Relaxed point defects in SnGe9 (P21)

Each is one defect in a periodic cell, named by the atoms that it adds and removes. Nearby atoms may have rearranged, and its site needn't be the most stable one. Unless it was free, the lattice is the bulk crystal's, which may come from another functional.

One interstitial Sn atom (Ge54Sn7, charge -1, atomic moments summing to 0.5 μB), loosely relaxed in r2SCAN+rVV10:
61
Lattice="7.0006 -6.6801 -0.0006 -3.5019 0 10.1097 -7.0006 -13.3602 0.0006" pbc="T T T"
Ge 2.398 -12.826 0.01
Ge 2.502 -10.292 0.004
Ge -2.381 -13.916 0.062
Ge 4.688 -7.089 0.089
Ge -2.338 -7.091 0.153
Sn -0.26 -11.227 0.536
Ge -1.272 -17.136 2.031
Sn 1.201 -16.278 2.049
Ge -5.813 -13.606 1.995
Ge 1.182 -13.645 2.02
Ge 1.177 -6.889 1.974
Ge -1.243 -3.729 2.022
Sn 1.214 -2.881 2.007
Ge -1.164 -19.592 2.076
Ge -1.289 -13.168 2.145
Ge -2.703 -11.042 2.056
Ge -1.15 -6.174 2.092
Sn 0.99 -9.469 2.261
Ge -1.939 -9.558 3.907
Ge -4.662 -12.837 4.025
Ge -2.318 -7.103 4.031
Ge -4.617 -6.232 4.031
Ge 2.362 -6.248 4.006
Ge -2.334 -16.327 4.086
Ge 4.657 -7.101 4.051
Ge -2.302 -2.893 4.058
Ge -2.427 -13.857 4.193
Ge 2.443 -10.456 4.179
Ge -4.445 -10.338 4.241
Ge 2.397 -3.802 4.152
Ge -5.888 -13.811 5.898
Ge 1.13 -7.153 5.915
Ge -1.141 -17.15 6.03
Ge 1.13 -13.758 5.951
Ge -8.153 -12.944 6.029
Ge -1.082 -10.436 6.035
Ge -5.89 -9.52 6.038
Ge -1.138 -6.257 6.007
Ge -1.095 -3.791 5.986
Ge -5.832 -16.27 6.054
Ge -1.134 -12.901 6.052
Ge 1.225 -9.612 6.122
Ge -4.647 -16.993 8.048
Ge -2.352 -16.215 7.956
Sn -4.655 -12.923 8.036
Ge -4.642 -10.271 7.989
Ge -2.176 -7.135 8.04
Sn 2.376 -6.246 8.03
Ge -2.213 -2.919 7.987
Ge -9.176 -13.818 8.06
Ge -2.17 -13.756 8.085
Ge -2.238 -9.597 8.05
Sn -4.621 -6.23 8.102
Ge -4.533 -3.607 8.097
Ge -8.231 -10.451 9.89
Ge -5.958 -9.549 10.046
Ge -1.114 -3.82 9.961
Ge -5.844 -16.35 10.078
Ge -8.116 -12.912 10.084
Ge 1.293 -9.534 10.083
Ge -1.107 -6.276 10.071

One interstitial Sn atom (Ge54Sn7, charge -3, atomic moments summing to 0.5 μB), loosely relaxed in r2SCAN+rVV10:
61
Lattice="7.0006 -6.6801 -0.0006 -3.5019 0 10.1097 -7.0006 -13.3602 0.0006" pbc="T T T"
Ge 4.653 -9.672 0.006
Ge -2.426 -13.836 0.053
Ge 2.327 -6.296 0.122
Ge 4.594 -7.198 0.18
Ge 1.112 -13.62 1.869
Ge -1.323 -10.502 1.921
Ge -1.227 -17.148 2.003
Sn 1.254 -16.249 1.961
Ge -5.846 -13.647 1.973
Ge -1.247 -12.967 1.987
Sn 1.16 -9.622 1.991
Sn 1.181 -2.9 2.022
Ge 1.2 -6.98 2.14
Ge 5.828 -6.258 2.072
Ge -1.268 -3.779 2.061
Sn -2.818 -7.557 2.426
Ge -0.848 -5.987 2.987
Ge -2.316 -16.307 4.045
Ge -2.363 -13.824 4.012
Ge -4.667 -12.99 3.995
Ge 2.274 -12.936 3.963
Ge -4.596 -10.552 4.103
Ge 2.416 -10.486 4.137
Ge -2.303 -9.717 4.068
Ge 4.73 -7.095 4.09
Ge 2.476 -6.289 4.089
Ge 2.411 -3.824 4.146
Ge -2.321 -2.863 4.064
Ge -2.989 -7.656 5.437
Ge -1.009 -6.163 5.522
Ge -5.873 -13.866 5.928
Ge 1.032 -13.808 5.889
Ge 1.171 -7.158 5.947
Ge -1.096 -17.156 6.005
Ge -1.235 -12.989 6.032
Ge -5.793 -9.599 6.023
Ge -1.139 -3.762 6.014
Ge -5.828 -16.317 6.078
Ge -8.126 -12.96 6.068
Ge -1.096 -10.522 6.056
Ge 1.201 -9.617 6.077
Sn -4.449 -6.276 7.882
Ge -2.297 -16.316 7.984
Ge -2.273 -13.866 8.038
Sn -4.674 -12.94 8.039
Ge -4.559 -10.32 8.005
Ge -2.242 -9.495 7.988
Ge -1.899 -7.013 8.021
Ge -2.268 -2.95 8.042
Ge -4.635 -17.027 8.096
Ge -9.241 -13.841 8.066
Sn 2.29 -6.299 8.129
Ge -4.613 -3.648 8.094
Ge -1.078 -12.983 9.948
Ge -8.069 -10.486 9.912
Ge -1.149 -10.519 9.933
Ge -5.813 -9.556 9.942
Ge -5.73 -7.082 9.99
Ge -1.1 -3.842 10.012
Ge -5.846 -16.291 10.108
Ge -8.174 -12.935 10.065

One interstitial Ge atom (Ge55Sn6, charge +2), loosely relaxed in r2SCAN+rVV10:
61
Lattice="7.0006 -6.6801 -0.0006 -3.5019 0 10.1097 -7.0006 -13.3602 0.0006" pbc="T T T"
Ge -2.351 -16.293 0.002
Ge -2.384 -9.611 0.021
Ge 4.753 -9.557 0.029
Ge -2.394 -13.829 0.122
Ge 0.04 -11.642 0.075
Ge -2.291 -7.158 0.111
Ge 4.644 -7.107 0.118
Ge -1.303 -17.154 2.028
Sn 1.145 -16.274 2.01
Ge -5.867 -13.651 1.981
Ge 1.144 -13.647 2.035
Ge 1.141 -6.935 1.977
Sn 1.173 -2.915 2.018
Ge -1.348 -10.45 2.117
Sn 1.184 -9.561 2.079
Ge -1.2 -6.257 2.091
Ge 5.802 -6.249 2.088
Ge -1.277 -3.8 2.058
Ge -1.264 -12.976 2.16
Ge -4.67 -12.927 3.991
Ge 4.625 -7.129 4.05
Ge 2.335 -6.278 4.009
Ge -4.646 -6.249 4.036
Ge -2.351 -16.326 4.073
Ge -2.411 -13.851 4.145
Ge -2.356 -7.101 4.078
Ge 2.376 -3.822 4.149
Ge -2.33 -2.92 4.08
Ge -4.626 -10.469 4.162
Ge 2.402 -10.476 4.199
Ge -2.373 -9.567 4.168
Ge -5.955 -13.865 5.838
Ge 1.112 -13.822 5.94
Ge 1.113 -7.131 5.937
Ge -1.164 -17.174 6.027
Ge -8.202 -12.959 6.022
Ge -1.157 -12.95 6.046
Ge -1.112 -10.482 6.046
Ge -1.153 -6.253 6.035
Ge -1.136 -3.781 6.035
Ge -5.841 -16.313 6.082
Ge -5.89 -9.592 6.053
Ge 1.158 -9.583 6.109
Ge -2.302 -16.309 8.019
Sn -4.725 -13.011 7.973
Ge -2.273 -9.583 8.02
Ge -2.281 -2.92 8.022
Ge -4.64 -16.988 8.1
Ge -9.207 -13.826 8.064
Ge -2.203 -13.845 8.058
Ge -4.65 -10.31 8.058
Ge -2.19 -7.118 8.072
Sn 2.345 -6.251 8.07
Sn -4.644 -6.243 8.064
Ge -4.617 -3.624 8.096
Ge -8.148 -10.493 9.979
Ge -1.023 -10.436 9.983
Ge -1.122 -3.795 9.975
Ge -1.079 -12.981 10.091
Ge -8.161 -12.942 10.088
Ge -1.13 -6.257 10.095

One interstitial Ge atom (Ge55Sn6, charge -2), loosely relaxed in r2SCAN+rVV10:
61
Lattice="7.0006 -6.6801 -0.0006 -3.5019 0 10.1097 -7.0006 -13.3602 0.0006" pbc="T T T"
Ge -2.399 -9.6 0.025
Ge -2.391 -13.863 0.079
Ge -2.348 -7.122 0.147
Ge 4.666 -7.119 0.073
Ge -0.361 -11.129 0.607
Ge 1.156 -6.911 1.947
Ge -1.29 -17.137 2.03
Ge -5.848 -13.639 1.983
Ge 1.136 -13.627 1.981
Ge -1.266 -3.728 1.995
Sn 1.192 -2.907 1.997
Sn 1.163 -16.265 2.116
Ge -1.304 -13.017 2.105
Ge -1.176 -6.168 2.086
Ge 5.807 -6.244 2.058
Sn 1.048 -9.516 2.178
Ge -2.607 -10.813 2.333
Ge -1.255 -9.357 3.786
Ge -4.73 -12.839 4.012
Ge -2.307 -7.143 4.028
Ge -4.625 -6.283 4.006
Ge 2.341 -6.266 3.995
Ge -2.352 -16.311 4.084
Ge -2.462 -13.828 4.131
Ge 4.645 -7.111 4.05
Ge -2.308 -2.911 4.054
Ge 2.441 -10.499 4.171
Ge -4.391 -10.364 4.24
Ge 2.379 -3.809 4.156
Ge -5.884 -13.807 5.922
Ge 1.098 -13.79 5.923
Ge 1.11 -7.197 5.899
Ge -8.161 -12.941 6.03
Ge -1.166 -12.911 6.016
Ge -1.098 -10.439 5.983
Ge -5.904 -9.561 6.022
Ge -1.149 -6.248 5.996
Ge -1.092 -3.784 5.998
Ge -1.174 -17.141 6.053
Ge -5.831 -16.262 6.069
Ge 1.234 -9.67 6.146
Ge -2.346 -16.241 8.021
Ge -4.653 -10.263 8.012
Ge -2.258 -9.624 8.015
Ge -2.191 -7.155 8.018
Sn 2.345 -6.257 8.017
Ge -2.199 -2.905 8.003
Ge -4.66 -16.992 8.077
Ge -9.196 -13.801 8.063
Ge -2.178 -13.777 8.073
Sn -4.646 -12.906 8.067
Sn -4.644 -6.26 8.082
Ge -4.502 -3.629 8.104
Ge -8.205 -10.444 9.984
Ge 1.245 -9.572 10.048
Ge -1.122 -6.29 10.048
Ge -1.107 -3.827 9.965
Ge -5.857 -16.309 10.095
Ge -8.139 -12.909 10.092
Ge -1.113 -12.859 10.102
Ge -1.048 -10.351 10.066

One interstitial Ge atom (Ge55Sn6, charge -4), loosely relaxed in r2SCAN+rVV10:
61
Lattice="7.0006 -6.6801 -0.0006 -3.5019 0 10.1097 -7.0006 -13.3602 0.0006" pbc="T T T"
Ge 4.656 -9.672 0.006
Ge -2.437 -13.838 0.059
Ge 2.309 -6.308 0.142
Ge 4.583 -7.198 0.193
Ge 1.109 -13.615 1.883
Ge -1.326 -10.502 1.921
Ge -1.227 -17.147 2.003
Sn 1.242 -16.245 1.961
Ge -5.851 -13.647 1.993
Ge -1.25 -12.973 1.993
Sn 1.169 -9.646 1.983
Sn 1.183 -2.907 2.023
Ge 5.82 -6.259 2.085
Ge -1.267 -3.801 2.062
Ge 1.196 -7 2.161
Ge -2.743 -7.473 2.432
Ge -0.891 -6.044 2.964
Ge -4.552 -6.293 3.874
Ge -2.315 -16.303 4.048
Ge -2.368 -13.821 4.017
Ge -4.654 -12.956 4
Ge -2.305 -9.565 3.98
Ge -4.559 -10.512 4.093
Ge 2.432 -10.522 4.127
Ge 4.721 -7.098 4.106
Ge 2.463 -6.299 4.111
Ge 2.413 -3.831 4.149
Ge -2.326 -2.862 4.057
Ge -2.974 -7.627 5.469
Ge -1.003 -6.166 5.498
Ge 1.074 -13.75 5.834
Ge -5.867 -13.845 5.93
Ge -1.067 -17.144 6.002
Ge -1.231 -12.994 6.028
Ge -1.152 -10.515 5.977
Ge -5.77 -9.555 6.012
Ge 1.156 -7.192 5.957
Ge -1.13 -3.765 6.005
Ge -5.822 -16.302 6.078
Ge -8.127 -12.956 6.082
Ge 1.177 -9.67 6.068
Ge -2.287 -16.313 7.98
Ge -2.286 -13.864 8.024
Ge -4.565 -10.3 8.004
Ge -2.233 -9.495 7.959
Ge -1.923 -7.009 8.041
Sn -4.497 -6.316 7.96
Ge -2.273 -2.971 8.041
Ge -4.626 -17.029 8.09
Ge -9.252 -13.857 8.076
Sn -4.685 -12.922 8.055
Sn 2.277 -6.307 8.129
Ge -4.618 -3.675 8.097
Ge -8.075 -10.495 9.919
Ge -1.144 -10.529 9.912
Ge -1.11 -12.998 9.952
Ge -5.819 -9.571 9.958
Ge -1.097 -3.852 10.015
Ge -5.841 -16.294 10.106
Ge -8.186 -12.945 10.077
Ge -5.801 -7.119 10.097

One interstitial Ge atom (Ge55Sn6, charge +1, atomic moments summing to 0.6 μB), relaxed in r2SCAN+rVV10:
61
Lattice="7.0006 -6.6801 -0.0006 -3.5019 0 10.1097 -7.0006 -13.3602 0.0006" pbc="T T T"
Ge -2.356 -16.288 0.009
Ge -2.359 -9.626 0.013
Ge 4.725 -9.56 0.036
Ge -2.388 -13.824 0.116
Ge 0.019 -11.65 0.06
Ge -2.291 -7.179 0.119
Ge 4.648 -7.108 0.123
Ge -1.292 -17.144 2.034
Sn 1.16 -16.259 2.016
Ge -5.859 -13.651 1.982
Ge 1.154 -13.627 2.017
Ge 1.136 -6.949 1.982
Sn 1.171 -2.919 2.027
Ge -1.257 -12.963 2.145
Ge -1.375 -10.473 2.121
Sn 1.156 -9.578 2.071
Ge -1.2 -6.258 2.097
Ge 5.81 -6.24 2.087
Ge -1.278 -3.804 2.057
Ge -4.661 -12.928 3.995
Ge 4.632 -7.129 4.048
Ge 2.337 -6.288 4.005
Ge -4.654 -6.235 4.036
Ge -2.35 -16.327 4.087
Ge -2.399 -13.857 4.13
Ge -2.366 -7.087 4.085
Ge -2.332 -2.926 4.081
Ge -4.63 -10.469 4.176
Ge 2.391 -10.465 4.196
Ge -2.376 -9.555 4.164
Ge 2.379 -3.832 4.155
Ge -5.95 -13.869 5.838
Ge 1.111 -13.818 5.943
Ge 1.114 -7.132 5.937
Ge -1.163 -17.183 6.037
Ge -8.196 -12.964 6.026
Ge -1.159 -12.945 6.036
Ge -1.117 -10.475 6.041
Ge -1.15 -6.241 6.029
Ge -1.137 -3.778 6.04
Ge -5.839 -16.316 6.083
Ge -5.898 -9.592 6.056
Ge 1.16 -9.586 6.116
Ge -2.3 -16.301 8.022
Sn -4.713 -13.02 7.965
Ge -4.643 -10.319 8.043
Ge -2.267 -9.582 8.014
Ge -2.287 -2.922 8.03
Ge -4.641 -16.981 8.108
Ge -9.211 -13.826 8.066
Ge -2.188 -13.836 8.055
Ge -2.186 -7.12 8.058
Sn -4.64 -6.246 8.073
Sn 2.341 -6.245 8.074
Ge -4.623 -3.622 8.111
Ge -8.138 -10.487 9.98
Ge -1.051 -10.444 9.974
Ge -1.125 -3.803 9.982
Ge -1.063 -12.953 10.075
Ge -8.157 -12.94 10.087
Ge -1.135 -6.268 10.096

One interstitial Ge atom (Ge55Sn6, charge -3, atomic moments summing to 0.5 μB), loosely relaxed in r2SCAN+rVV10:
61
Lattice="7.0006 -6.6801 -0.0006 -3.5019 0 10.1097 -7.0006 -13.3602 0.0006" pbc="T T T"
Ge 2.361 -12.86 0.01
Ge -2.364 -13.863 0.103
Ge 4.675 -7.119 0.085
Ge -2.366 -7.105 0.165
Ge -0.376 -11.066 0.594
Ge -1.274 -17.137 2.037
Ge -5.829 -13.623 2.003
Ge 1.141 -13.649 2.014
Ge 1.154 -6.926 1.955
Ge -1.268 -3.731 1.999
Sn 1.187 -2.894 1.993
Sn 1.208 -16.287 2.1
Ge -1.263 -12.993 2.12
Ge -1.175 -6.172 2.096
Ge 5.821 -6.244 2.074
Sn 1.056 -9.522 2.17
Ge -2.629 -10.844 2.277
Ge -1.306 -9.397 3.756
Ge -4.705 -12.849 4.044
Ge -2.305 -7.151 4.035
Ge -4.619 -6.274 4.022
Ge 2.339 -6.274 3.999
Ge -2.376 -16.322 4.082
Ge -2.441 -13.849 4.124
Ge 4.65 -7.118 4.061
Ge 2.359 -3.822 4.144
Ge -2.313 -2.919 4.062
Ge 2.432 -10.493 4.174
Ge -4.378 -10.364 4.243
Ge -5.867 -13.825 5.943
Ge 1.084 -13.796 5.92
Ge -5.951 -9.564 5.941
Ge 1.119 -7.185 5.921
Ge -1.199 -17.151 6.031
Ge -8.146 -12.952 6.04
Ge -1.176 -12.909 6.022
Ge -1.121 -10.433 5.975
Ge -1.151 -6.267 6.005
Ge -1.104 -3.805 6
Ge -5.84 -16.287 6.072
Ge 1.213 -9.656 6.138
Ge -4.701 -10.209 7.947
Ge -2.355 -16.241 8.003
Ge -2.276 -9.624 8.012
Ge -2.192 -7.157 8.034
Sn 2.371 -6.258 8.033
Ge -2.211 -2.914 7.999
Ge -4.658 -16.997 8.081
Ge -9.174 -13.81 8.081
Ge -2.199 -13.772 8.071
Sn -4.654 -12.86 8.086
Sn -4.655 -6.267 8.087
Ge -4.52 -3.632 8.098
Ge -8.158 -10.42 9.949
Ge -1.038 -10.347 10.049
Ge -1.107 -3.822 9.964
Ge -5.85 -16.31 10.102
Ge -8.113 -12.896 10.108
Ge -5.84 -9.569 10.095
Ge 1.249 -9.568 10.052
Ge -1.117 -6.284 10.064
